Relaxed structures from a DFT study of an adlayer of CH3O on Al-terminated γ-TiAl(110)

They can include metastable forms and reference structures, such as a clean host or a free molecule. Learned potentials proposed many of the starting structures, and made any amorphous part.

A slab (Al48C10H30O10Ti36), relaxed in rev-vdW-DF2 with the first 48 atoms held:
134
Lattice="12.1905 0 0 -4.0635 11.2331 0 0 0 27.5" pbc="T T F"
Al 0 1.404 6
Al 4.064 1.404 6
Al 8.127 1.404 6
Al 0 4.212 6
Al 4.064 4.212 6
Al 8.127 4.212 6
Al 0 7.021 6
Al 4.064 7.021 6
Al 8.127 7.021 6
Al 0 9.829 6
Al 4.064 9.829 6
Al 8.127 9.829 6
Ti 2.032 0 7.404
Ti 6.095 0 7.404
Ti 10.159 0 7.404
Ti 2.032 2.808 7.404
Ti 6.095 2.808 7.404
Ti 10.159 2.808 7.404
Ti -2.032 5.617 7.404
Ti 2.032 5.617 7.404
Ti 6.095 5.617 7.404
Ti -2.032 8.425 7.404
Ti 2.032 8.425 7.404
Ti 6.095 8.425 7.404
Al 0 1.404 8.808
Al 4.064 1.404 8.808
Al 8.127 1.404 8.808
Al 0 4.212 8.808
Al 4.064 4.212 8.808
Al 8.127 4.212 8.808
Al 0 7.021 8.808
Al 4.064 7.021 8.808
Al 8.127 7.021 8.808
Al 0 9.829 8.808
Al 4.064 9.829 8.808
Al 8.127 9.829 8.808
Ti 2.032 0 10.212
Ti 6.095 0 10.212
Ti 10.159 0 10.212
Ti 2.032 2.808 10.212
Ti 6.095 2.808 10.212
Ti 10.159 2.808 10.212
Ti -2.032 5.617 10.212
Ti 2.032 5.617 10.212
Ti 6.095 5.617 10.212
Ti -2.032 8.425 10.212
Ti 2.032 8.425 10.212
Ti 6.095 8.425 10.212
Al -0.015 1.381 11.562
Al 8.143 1.382 11.643
Al -0.025 4.225 11.552
Al 8.13 4.196 11.633
Al 8.14 6.963 11.588
Al -0.013 7.067 11.551
Al 8.135 9.794 11.564
Al 0.006 9.904 11.61
Al 4.074 1.436 11.667
Al 4.076 4.225 11.7
Al 4.071 7.008 11.701
Al 4.059 9.787 11.712
Ti 1.96 0.061 12.931
Ti 10.184 2.771 12.913
Ti -1.986 5.609 12.894
Ti -2.001 8.458 12.855
Ti 6.208 11.1 12.95
Ti 1.851 2.873 12.969
Ti 1.773 5.698 13.033
Ti 6.143 0.057 13.104
Ti 6.283 8.227 13.07
Ti 1.87 8.509 13.064
Ti 6.266 2.832 13.227
Ti 6.26 5.528 13.272
Al -0.056 1.389 14.296
Al 3.923 1.627 14.335
Al -0.106 4.204 14.327
Al 3.765 4.291 14.298
Al 3.778 6.935 14.374
Al -0.189 7.04 14.397
Al 8.291 9.849 14.403
Al 8.501 1.31 14.639
Al 4.524 9.623 14.564
Al -0.475 9.765 14.717
Al 8.783 4.108 14.845
O 6.95 6.908 14.778
Al 8.822 7.113 14.787
O 1.39 10.105 14.774
O 6.875 4.117 14.898
O 3.4 0.238 15.586
O 3.899 8.261 15.803
O 4.719 11.037 15.829
O 8.619 8.659 15.919
O 8.816 2.636 16.038
O 8.975 5.614 16.011
O -0.399 8.243 15.953
H 5.961 0.396 16.104
C 6.43 6.977 16.114
C 1.788 10.535 16.105
C 6.317 3.896 16.207
H 5.28 4.271 16.233
H 5.481 6.428 16.161
H 6.297 2.817 16.424
H 6.281 8.028 16.376
H 2.739 10.084 16.369
H 1.598 0.407 16.627
H 6.266 9.968 16.723
H 10.487 0.499 16.817
C 2.679 0.574 16.774
H 7.137 6.517 16.82
H 1.028 10.255 16.846
H 1.466 7.993 16.856
C 5.701 10.902 16.866
H 2.83 1.64 17.007
H 6.91 4.43 16.964
H -1.536 4.856 17.01
C 9.879 5.635 17.12
C 0.403 7.926 17.104
H -1.815 6.611 17.175
C 3.846 8.056 17.221
C 8.838 8.915 17.303
H 0.198 6.891 17.422
H 3.419 7.061 17.43
C 8.839 2.536 17.462
H -2.274 8.912 17.531
H 8.426 9.901 17.573
H -1.024 11.194 17.618
H 4.848 8.111 17.675
H 3.219 8.819 17.708
H 8.237 1.675 17.789
H 9.874 2.409 17.823
H 8.418 3.439 17.927
H 8.34 8.15 17.924
H 0.169 8.605 17.941
H 5.211 10.885 17.854
H 9.326 5.464 18.06

A slab (Al48C12H36O12Ti36), relaxed in rev-vdW-DF2 with the first 48 atoms held:
144
Lattice="12.1905 0 0 -4.0635 11.2331 0 0 0 27.5" pbc="T T F"
Al 0 1.404 6
Al 4.064 1.404 6
Al 8.127 1.404 6
Al 0 4.212 6
Al 4.064 4.212 6
Al 8.127 4.212 6
Al 0 7.021 6
Al 4.064 7.021 6
Al 8.127 7.021 6
Al 0 9.829 6
Al 4.064 9.829 6
Al 8.127 9.829 6
Ti 2.032 0 7.404
Ti 6.095 0 7.404
Ti 10.159 0 7.404
Ti 2.032 2.808 7.404
Ti 6.095 2.808 7.404
Ti 10.159 2.808 7.404
Ti -2.032 5.617 7.404
Ti 2.032 5.617 7.404
Ti 6.095 5.617 7.404
Ti -2.032 8.425 7.404
Ti 2.032 8.425 7.404
Ti 6.095 8.425 7.404
Al 0 1.404 8.808
Al 4.064 1.404 8.808
Al 8.127 1.404 8.808
Al 0 4.212 8.808
Al 4.064 4.212 8.808
Al 8.127 4.212 8.808
Al 0 7.021 8.808
Al 4.064 7.021 8.808
Al 8.127 7.021 8.808
Al 0 9.829 8.808
Al 4.064 9.829 8.808
Al 8.127 9.829 8.808
Ti 2.032 0 10.212
Ti 6.095 0 10.212
Ti 10.159 0 10.212
Ti 2.032 2.808 10.212
Ti 6.095 2.808 10.212
Ti 10.159 2.808 10.212
Ti -2.032 5.617 10.212
Ti 2.032 5.617 10.212
Ti 6.095 5.617 10.212
Ti -2.032 8.425 10.212
Ti 2.032 8.425 10.212
Ti 6.095 8.425 10.212
Al -0.015 1.368 11.548
Al -0.027 4.233 11.532
Al -0.023 7.064 11.544
Al 8.134 4.184 11.639
Al 8.153 6.954 11.595
Al 8.142 9.791 11.564
Al -0.002 9.899 11.607
Al 4.075 1.433 11.658
Al 8.135 1.375 11.665
Al 4.082 4.236 11.673
Al 4.071 7.023 11.706
Al 4.058 9.809 11.732
Ti 1.891 2.865 12.828
Ti 1.963 0.03 12.904
Ti 10.198 2.771 12.902
Ti -1.969 5.583 12.918
Ti -1.997 8.425 12.869
Ti 1.746 5.724 13.021
Ti 6.269 11.115 12.982
Ti 6.064 0.044 13.114
Ti 6.18 2.832 13.148
Ti 6.316 8.251 13.071
Ti 1.839 8.525 13.073
Ti 6.272 5.553 13.235
Al 3.69 4.369 14.282
Al 0.034 1.408 14.378
Al -0.026 4.186 14.407
Al -0.178 7.023 14.439
Al 3.754 6.964 14.353
Al 8.328 9.844 14.422
Al 3.753 1.536 14.514
Al 4.474 9.615 14.492
Al 8.475 1.337 14.587
Al -0.489 9.731 14.731
O 6.852 4.137 14.809
Al 8.759 4.077 14.838
O 6.943 6.93 14.774
Al 8.822 7.097 14.806
O 1.39 10.062 14.779
O 3.384 0.103 15.746
O 3.579 3.059 15.666
O 4.704 11.039 15.728
O 0.143 2.796 15.763
O 3.86 8.273 15.774
O 8.645 8.65 15.947
O 8.908 5.585 16.033
O -0.422 8.214 15.996
O 8.699 2.591 16.082
C 6.259 4.041 16.115
H 5.311 4.59 16.124
H 5.446 6.538 16.148
C 6.407 7.059 16.097
C 1.804 10.472 16.106
H 5.823 0.336 16.169
H 6.27 8.121 16.318
H 2.826 10.163 16.293
H 6.065 2.986 16.352
H 6.272 10.031 16.648
H 10.361 0.56 16.834
H -1.335 5.412 16.766
H 7.092 6.608 16.83
C 5.637 10.915 16.808
H 2.699 4.446 16.933
H 6.925 4.499 16.858
H 1.148 10.036 16.867
C 3.115 3.423 16.968
H 1.32 7.724 17.044
C 2.917 0.192 17.088
H 1.897 0.613 17.111
C -0.262 2.793 17.129
C 9.821 5.554 17.129
H 10.834 2.84 17.208
C 0.247 7.88 17.219
C 3.798 8.068 17.188
H 2.325 2.745 17.303
C 8.721 8.911 17.342
C 8.328 2.348 17.447
H 3.421 7.051 17.394
H 7.531 1.586 17.498
H 8.495 9.973 17.537
H -1.175 10.426 17.543
H 0.092 1.873 17.629
H -0.168 6.945 17.628
H 3.59 0.829 17.685
H 3.952 3.398 17.69
H 0.171 3.661 17.656
H 9.77 6.499 17.689
H 4.791 8.174 17.656
H -2.456 8.697 17.72
H 3.122 8.794 17.664
H 9.572 4.728 17.811
H 5.097 10.817 17.766
H 7.961 3.26 17.935
H 7.998 8.296 17.909
H 9.192 1.981 18.022
H 0.114 8.67 17.977

A slab (Al48C12H36O12Ti36), relaxed in rev-vdW-DF2 with the first 48 atoms held:
144
Lattice="12.1905 0 0 -4.0635 11.2331 0 0 0 27.5" pbc="T T F"
Al 0 1.404 6
Al 4.064 1.404 6
Al 8.127 1.404 6
Al 0 4.212 6
Al 4.064 4.212 6
Al 8.127 4.212 6
Al 0 7.021 6
Al 4.064 7.021 6
Al 8.127 7.021 6
Al 0 9.829 6
Al 4.064 9.829 6
Al 8.127 9.829 6
Ti 2.032 0 7.404
Ti 6.095 0 7.404
Ti 10.159 0 7.404
Ti 2.032 2.808 7.404
Ti 6.095 2.808 7.404
Ti 10.159 2.808 7.404
Ti -2.032 5.617 7.404
Ti 2.032 5.617 7.404
Ti 6.095 5.617 7.404
Ti -2.032 8.425 7.404
Ti 2.032 8.425 7.404
Ti 6.095 8.425 7.404
Al 0 1.404 8.808
Al 4.064 1.404 8.808
Al 8.127 1.404 8.808
Al 0 4.212 8.808
Al 4.064 4.212 8.808
Al 8.127 4.212 8.808
Al 0 7.021 8.808
Al 4.064 7.021 8.808
Al 8.127 7.021 8.808
Al 0 9.829 8.808
Al 4.064 9.829 8.808
Al 8.127 9.829 8.808
Ti 2.032 0 10.212
Ti 6.095 0 10.212
Ti 10.159 0 10.212
Ti 2.032 2.808 10.212
Ti 6.095 2.808 10.212
Ti 10.159 2.808 10.212
Ti -2.032 5.617 10.212
Ti 2.032 5.617 10.212
Ti 6.095 5.617 10.212
Ti -2.032 8.425 10.212
Ti 2.032 8.425 10.212
Ti 6.095 8.425 10.212
Al 0 1.404 11.612
Al 4.064 1.404 11.612
Al 8.127 1.404 11.612
Al 0 4.212 11.612
Al 4.064 4.212 11.612
Al 8.127 4.212 11.612
Al 0 7.02 11.612
Al 4.064 7.02 11.612
Al 8.127 7.02 11.612
Al 0 9.829 11.612
Al 4.064 9.829 11.612
Al 8.127 9.829 11.612
Ti 2.005 -0.001 12.954
Ti 6.067 -0.001 12.954
Ti 10.131 -0.001 12.954
Ti 2.06 2.808 12.954
Ti 6.123 2.808 12.954
Ti 10.187 2.808 12.954
Ti 2.004 5.616 12.954
Ti 6.068 5.616 12.954
Ti 10.131 5.615 12.954
Ti -2.004 8.425 12.954
Ti 2.06 8.424 12.954
Ti 6.123 8.425 12.954
Al 0 1.403 14.534
Al 4.064 1.403 14.535
Al 8.127 1.402 14.534
Al 0 4.212 14.534
Al 4.064 4.211 14.534
Al 8.127 4.211 14.534
Al 0 7.019 14.535
Al 4.064 7.019 14.534
Al 8.128 7.02 14.534
Al 0 9.828 14.535
Al 4.063 9.828 14.534
Al 8.127 9.828 14.534
O 3.915 -0.001 15.818
O 12.043 -0.001 15.817
O 0.151 2.807 15.817
O 4.215 2.807 15.817
O 8.278 2.807 15.817
O -0.149 5.615 15.819
O 3.916 5.615 15.818
O 7.979 5.615 15.817
O 0.151 8.423 15.817
O 4.215 8.424 15.817
O 8.279 8.424 15.816
O 3.915 11.232 15.818
H 1.982 0 16.611
H 6.044 0 16.608
H 2.088 2.804 16.6
H 6.153 2.808 16.601
H 10.214 2.813 16.602
H 1.982 5.618 16.61
H 6.045 5.615 16.609
H 10.107 5.611 16.609
H -1.974 8.423 16.599
H 2.088 8.421 16.602
H 6.153 8.428 16.6
H 6.045 11.225 16.609
C 11.154 -0.001 16.949
C 1.045 2.807 16.944
C 5.109 2.808 16.945
C 9.17 2.805 16.945
C -1.039 5.614 16.95
C 3.027 5.615 16.949
C 7.09 5.617 16.949
C -3.018 8.424 16.943
C 1.044 8.421 16.946
C 5.109 8.424 16.945
C 3.025 11.231 16.949
C 3.027 -0.001 16.95
H 3.209 0.894 17.562
H 7.271 0.891 17.563
H 11.33 0.897 17.557
H 0.864 1.914 17.559
H 4.93 1.914 17.559
H 8.996 1.906 17.552
H 0.868 3.702 17.556
H 4.93 3.702 17.558
H 8.986 3.694 17.564
H -0.855 4.721 17.563
H 3.207 4.719 17.56
H 7.272 4.723 17.562
H -0.86 6.51 17.561
H 3.211 6.508 17.564
H 7.271 6.512 17.56
H 0.864 7.526 17.558
H 4.933 7.527 17.555
H 8.993 7.53 17.557
H -3.196 9.319 17.556
H 0.865 9.315 17.56
H 4.927 9.316 17.56
H -0.855 10.338 17.563
H 3.205 10.335 17.56
H 7.277 10.342 17.565

A slab (Al48C12H36O12Ti36), relaxed in rev-vdW-DF2 with the first 48 atoms held:
144
Lattice="12.1905 0 0 -4.0635 11.2331 0 0 0 27.5" pbc="T T F"
Al 0 1.404 6
Al 4.064 1.404 6
Al 8.127 1.404 6
Al 0 4.212 6
Al 4.064 4.212 6
Al 8.127 4.212 6
Al 0 7.021 6
Al 4.064 7.021 6
Al 8.127 7.021 6
Al 0 9.829 6
Al 4.064 9.829 6
Al 8.127 9.829 6
Ti 2.032 0 7.404
Ti 6.095 0 7.404
Ti 10.159 0 7.404
Ti 2.032 2.808 7.404
Ti 6.095 2.808 7.404
Ti 10.159 2.808 7.404
Ti -2.032 5.617 7.404
Ti 2.032 5.617 7.404
Ti 6.095 5.617 7.404
Ti -2.032 8.425 7.404
Ti 2.032 8.425 7.404
Ti 6.095 8.425 7.404
Al 0 1.404 8.808
Al 4.064 1.404 8.808
Al 8.127 1.404 8.808
Al 0 4.212 8.808
Al 4.064 4.212 8.808
Al 8.127 4.212 8.808
Al 0 7.021 8.808
Al 4.064 7.021 8.808
Al 8.127 7.021 8.808
Al 0 9.829 8.808
Al 4.064 9.829 8.808
Al 8.127 9.829 8.808
Ti 2.032 0 10.212
Ti 6.095 0 10.212
Ti 10.159 0 10.212
Ti 2.032 2.808 10.212
Ti 6.095 2.808 10.212
Ti 10.159 2.808 10.212
Ti -2.032 5.617 10.212
Ti 2.032 5.617 10.212
Ti 6.095 5.617 10.212
Ti -2.032 8.425 10.212
Ti 2.032 8.425 10.212
Ti 6.095 8.425 10.212
Al 4.056 1.387 11.604
Al 8.129 1.409 11.614
Al -0.012 4.22 11.625
Al 4.08 4.192 11.573
Al 8.124 4.222 11.581
Al -0.022 6.994 11.621
Al 4.085 7.005 11.588
Al 8.124 7.06 11.625
Al 4.077 9.842 11.61
Al -0.006 1.434 11.697
Al -0.014 9.781 11.684
Al 8.131 9.852 11.657
Ti 6.077 2.825 12.869
Ti 6.133 5.614 12.92
Ti 6.059 8.46 12.942
Ti 2.021 11.2 12.923
Ti 2.067 0.006 13.039
Ti 2.135 8.323 12.996
Ti 10.16 0.097 13.096
Ti 2.098 2.839 13.06
Ti 9.977 2.867 13.111
Ti 2.22 5.5 13.052
Ti 9.911 5.673 13.173
Ti -2.072 8.38 13.155
Al -0.21 4.274 14.192
Al 0.26 6.928 14.19
Al 4.304 1.318 14.383
Al 4.237 7.029 14.432
Al 4.023 9.745 14.418
Al 7.818 9.878 14.512
Al 7.638 1.242 14.73
Al 0.471 1.527 14.732
O 9.531 1.49 14.684
O 2.628 4.218 14.739
Al 7.707 4.25 14.734
O -2.461 9.856 14.675
Al 4.514 4.155 14.798
O 9.489 7.028 14.813
Al 7.57 7.022 14.856
Al 1.065 9.777 14.946
O 4.427 2.526 15.872
O 7.51 2.731 15.89
O 4.47 5.755 15.888
O 3.839 10.947 15.907
C 10.04 1.579 16.034
C 2.054 4.456 16.044
H -1.026 7.21 16.047
O 7.646 8.591 15.975
C -1.945 9.998 16.023
H 10.62 2.508 16.124
H 1.085 3.936 16.117
O 7.552 5.601 16.148
C -2.077 6.867 16.097
H 10.662 0.696 16.226
H 1.908 5.535 16.192
H -1.135 9.282 16.17
H -1.574 11.018 16.161
H -2.066 5.805 16.377
O 0.768 1.462 16.486
H 5.704 8.828 16.695
O 1.023 9.78 16.708
H 9.226 1.614 16.763
H 2.705 4.051 16.827
H -2.598 7.481 16.844
H -2.744 9.802 16.753
C 6.75 8.922 17.033
H 2.827 1.905 17.075
C 3.914 2.052 17.14
C 6.996 2.642 17.22
H 1.201 7.749 17.184
C 4.413 6.037 17.286
C 3.787 10.616 17.299
H 4.388 1.083 17.378
H 6.475 1.688 17.355
H 6.281 3.451 17.408
H 3.825 9.521 17.415
H 6.917 9.963 17.357
C 7.837 5.575 17.553
H 3.45 6.508 17.551
H 5.225 6.723 17.569
C 0.949 8.734 17.634
C 0.305 1.836 17.742
H 2.841 10.957 17.74
H -0.058 2.887 17.775
H 8.652 4.866 17.771
H 4.641 11.062 17.838
H 4.154 2.769 17.942
H 4.519 5.11 17.872
H 8.149 6.567 17.905
H 6.915 8.259 17.898
H 7.819 2.708 17.954
H 11.663 1.194 18.099
H 6.948 5.274 18.125
H -0.068 8.65 18.073
H 1.116 1.75 18.493
H 1.65 8.907 18.474

A slab (Al48C12H36O12Ti36), relaxed in rev-vdW-DF2 with the first 48 atoms held:
144
Lattice="12.1905 0 0 -4.0635 11.2331 0 0 0 27.5" pbc="T T F"
Al 0 1.404 6
Al 4.064 1.404 6
Al 8.127 1.404 6
Al 0 4.212 6
Al 4.064 4.212 6
Al 8.127 4.212 6
Al 0 7.021 6
Al 4.064 7.021 6
Al 8.127 7.021 6
Al 0 9.829 6
Al 4.064 9.829 6
Al 8.127 9.829 6
Ti 2.032 0 7.404
Ti 6.095 0 7.404
Ti 10.159 0 7.404
Ti 2.032 2.808 7.404
Ti 6.095 2.808 7.404
Ti 10.159 2.808 7.404
Ti -2.032 5.617 7.404
Ti 2.032 5.617 7.404
Ti 6.095 5.617 7.404
Ti -2.032 8.425 7.404
Ti 2.032 8.425 7.404
Ti 6.095 8.425 7.404
Al 0 1.404 8.808
Al 4.064 1.404 8.808
Al 8.127 1.404 8.808
Al 0 4.212 8.808
Al 4.064 4.212 8.808
Al 8.127 4.212 8.808
Al 0 7.021 8.808
Al 4.064 7.021 8.808
Al 8.127 7.021 8.808
Al 0 9.829 8.808
Al 4.064 9.829 8.808
Al 8.127 9.829 8.808
Ti 2.032 0 10.212
Ti 6.095 0 10.212
Ti 10.159 0 10.212
Ti 2.032 2.808 10.212
Ti 6.095 2.808 10.212
Ti 10.159 2.808 10.212
Ti -2.032 5.617 10.212
Ti 2.032 5.617 10.212
Ti 6.095 5.617 10.212
Ti -2.032 8.425 10.212
Ti 2.032 8.425 10.212
Ti 6.095 8.425 10.212
Al 0 1.404 11.611
Al 4.064 1.404 11.611
Al 8.127 1.404 11.611
Al 0 4.212 11.611
Al 4.064 4.213 11.611
Al 8.127 4.213 11.611
Al 0 7.021 11.611
Al 4.064 7.021 11.612
Al 8.127 7.021 11.611
Al 0 9.829 11.611
Al 4.064 9.829 11.611
Al 8.127 9.829 11.611
Ti 2.005 0 12.951
Ti 6.068 0 12.951
Ti 10.131 0 12.951
Ti 2.06 2.808 12.951
Ti 6.123 2.808 12.951
Ti 10.186 2.809 12.951
Ti 2.004 5.616 12.951
Ti 6.068 5.616 12.951
Ti 10.132 5.617 12.951
Ti -2.004 8.425 12.951
Ti 2.059 8.425 12.951
Ti 6.123 8.425 12.951
Al 0 1.404 14.53
Al 4.064 1.404 14.53
Al 8.127 1.404 14.53
Al 0 4.213 14.53
Al 4.064 4.212 14.53
Al 8.128 4.212 14.53
Al 0 7.021 14.53
Al 4.064 7.02 14.53
Al 8.128 7.021 14.53
Al 0 9.829 14.53
Al 4.064 9.829 14.53
Al 8.127 9.829 14.53
O 3.918 0 15.813
O 7.981 0 15.814
O 12.045 0 15.813
O 0.146 2.809 15.813
O 4.21 2.808 15.814
O 8.274 2.808 15.814
O -0.146 5.617 15.813
O 3.918 5.617 15.814
O 7.981 5.617 15.813
O 0.147 8.425 15.813
O 4.211 8.425 15.813
O 8.274 8.425 15.814
H 1.98 -0.001 16.597
H 6.044 0.001 16.599
H 10.107 0.004 16.597
H 2.084 2.808 16.596
H 6.148 2.801 16.596
H 10.211 2.807 16.598
H 1.981 5.616 16.597
H 6.044 5.627 16.598
H 10.107 5.618 16.597
H -1.979 8.425 16.597
H 2.085 8.426 16.596
H 6.149 8.417 16.596
C 3.024 0 16.941
C 7.088 -0.001 16.942
C 11.151 0 16.941
C 1.04 2.809 16.941
C 5.104 2.808 16.941
C 9.168 2.809 16.941
C -1.04 5.617 16.941
C 3.025 5.616 16.941
C 7.088 5.616 16.941
C -3.023 8.426 16.941
C 1.041 8.424 16.94
C 5.105 8.425 16.941
H 7.259 4.715 17.547
H 4.931 9.323 17.549
H 3.203 0.895 17.554
H 7.268 0.892 17.557
H 11.332 0.893 17.556
H 0.861 1.914 17.554
H 4.921 1.918 17.558
H 8.988 1.915 17.556
H 0.861 3.703 17.554
H 4.93 3.706 17.55
H 8.99 3.704 17.553
H -0.861 4.723 17.554
H 3.204 4.722 17.555
H -0.86 6.512 17.554
H 3.203 6.511 17.554
H 7.275 6.504 17.561
H 0.863 7.529 17.552
H 4.921 7.535 17.558
H 8.988 7.532 17.555
H -3.202 9.321 17.554
H 0.861 9.318 17.555
H -0.86 10.339 17.555
H 3.202 10.337 17.554
H 7.264 10.337 17.552

A slab (Al48C16H48O16Ti36), relaxed in rev-vdW-DF2 with the first 48 atoms held:
164
Lattice="12.1905 0 0 -4.0635 11.2331 0 0 0 27.5" pbc="T T F"
Al 0 1.404 6
Al 4.064 1.404 6
Al 8.127 1.404 6
Al 0 4.212 6
Al 4.064 4.212 6
Al 8.127 4.212 6
Al 0 7.021 6
Al 4.064 7.021 6
Al 8.127 7.021 6
Al 0 9.829 6
Al 4.064 9.829 6
Al 8.127 9.829 6
Ti 2.032 0 7.404
Ti 6.095 0 7.404
Ti 10.159 0 7.404
Ti 2.032 2.808 7.404
Ti 6.095 2.808 7.404
Ti 10.159 2.808 7.404
Ti -2.032 5.617 7.404
Ti 2.032 5.617 7.404
Ti 6.095 5.617 7.404
Ti -2.032 8.425 7.404
Ti 2.032 8.425 7.404
Ti 6.095 8.425 7.404
Al 0 1.404 8.808
Al 4.064 1.404 8.808
Al 8.127 1.404 8.808
Al 0 4.212 8.808
Al 4.064 4.212 8.808
Al 8.127 4.212 8.808
Al 0 7.021 8.808
Al 4.064 7.021 8.808
Al 8.127 7.021 8.808
Al 0 9.829 8.808
Al 4.064 9.829 8.808
Al 8.127 9.829 8.808
Ti 2.032 0 10.212
Ti 6.095 0 10.212
Ti 10.159 0 10.212
Ti 2.032 2.808 10.212
Ti 6.095 2.808 10.212
Ti 10.159 2.808 10.212
Ti -2.032 5.617 10.212
Ti 2.032 5.617 10.212
Ti 6.095 5.617 10.212
Ti -2.032 8.425 10.212
Ti 2.032 8.425 10.212
Ti 6.095 8.425 10.212
Al 0.003 4.211 11.476
Al 4.065 1.37 11.568
Al 8.104 1.38 11.625
Al 4.089 4.235 11.558
Al 8.126 4.202 11.597
Al 4.106 7.043 11.613
Al 8.128 7.056 11.633
Al 8.139 9.876 11.644
Al 0.002 1.461 11.681
Al -0.051 6.962 11.689
Al -0.042 9.765 11.659
Al 4.062 9.835 11.656
Ti 6.053 2.803 12.866
Ti 6.12 5.586 12.92
Ti 1.931 11.123 12.927
Ti 2.055 0.038 13.041
Ti 2.247 2.865 13.014
Ti 2.039 8.259 13.041
Ti 6.176 8.521 12.966
Ti 10.18 0.151 13.084
Ti 2.261 5.581 13.134
Ti 9.917 2.855 13.217
Ti 9.887 5.612 13.23
Ti -2.099 8.416 13.159
Al -0.028 4.219 13.933
Al 4.27 1.346 14.373
Al -0.011 6.793 14.405
Al 0.194 1.649 14.481
Al 4.089 9.773 14.467
Al 7.613 7.002 14.583
O 9.303 1.337 14.731
Al 7.43 1.449 14.736
O 2.754 4.179 14.701
O 2.855 7.024 14.682
Al 0.539 9.706 14.708
O -2.533 10.017 14.708
Al 4.709 6.887 14.798
O 9.463 7.156 14.783
Al 7.702 9.91 14.751
Al 4.601 4.046 14.85
O 9.372 4.18 14.851
Al 7.506 4.319 14.895
O 3.447 11.06 15.709
O 4.646 8.515 15.798
C 2.099 3.907 15.949
H -1.113 11.002 15.869
O 4.426 2.432 15.983
H -1.172 3.695 16.025
H 1.103 4.377 15.957
C 2.36 7.069 16.04
C -2.105 10.551 15.989
C 9.749 1.054 16.086
H 1.988 2.833 16.059
O 7.341 2.809 16.074
C 9.996 4.078 16.143
O -0.182 6.132 16.084
C -2.437 7.541 16.148
H 1.514 7.752 16.108
O 4.666 5.487 16.158
O 7.539 5.788 16.154
H -1.473 8.053 16.182
H 5.889 11.216 16.179
H 1.272 0.108 16.296
H 10.668 1.591 16.27
O 0.328 1.712 16.297
H 2.073 6.073 16.346
O 0.335 9.292 16.426
H 8.95 8.203 16.496
O 7.544 9.726 16.518
H 10.052 5.057 16.608
H 3.13 7.444 16.712
H -2.066 9.769 16.742
H 8.988 1.348 16.817
H 9.435 3.385 16.771
H 2.678 4.316 16.781
H -2.397 6.663 16.78
H 5.937 0.061 17.027
H 2.613 9.687 17.014
C 2.827 10.758 16.95
H 3.041 1.452 17.211
C 5.034 8.72 17.156
C 3.968 2.039 17.283
H 5.228 9.779 17.34
H 5.955 8.165 17.362
C 7.127 2.799 17.486
C -0.034 6.213 17.46
C 0.259 2.137 17.612
C 4.495 5.522 17.581
C 7.666 5.953 17.569
H 0.61 3.18 17.747
H 6.234 3.384 17.735
H 4.731 1.426 17.787
H 6.975 1.778 17.85
H 0.793 6.875 17.784
H 7.599 7.019 17.833
H 4.235 8.388 17.846
C 0.102 9.564 17.768
C 7.666 10.129 17.839
H 3.489 11.048 17.788
H 3.759 2.91 17.92
H 0.165 5.208 17.889
H 3.439 5.636 17.877
H 8.63 5.573 17.948
H 11.413 2.099 18.019
H 7.988 3.23 18.024
H 4.871 4.593 18.031
H 5.052 6.358 18.015
H -0.943 6.597 17.969
H -0.175 10.619 17.959
H 6.875 5.414 18.098
H -3.499 10.448 18.107
H 6.995 10.977 18.085
H -0.717 8.936 18.171
H 0.881 1.498 18.273
H 0.999 9.343 18.384
H 7.402 9.3 18.531
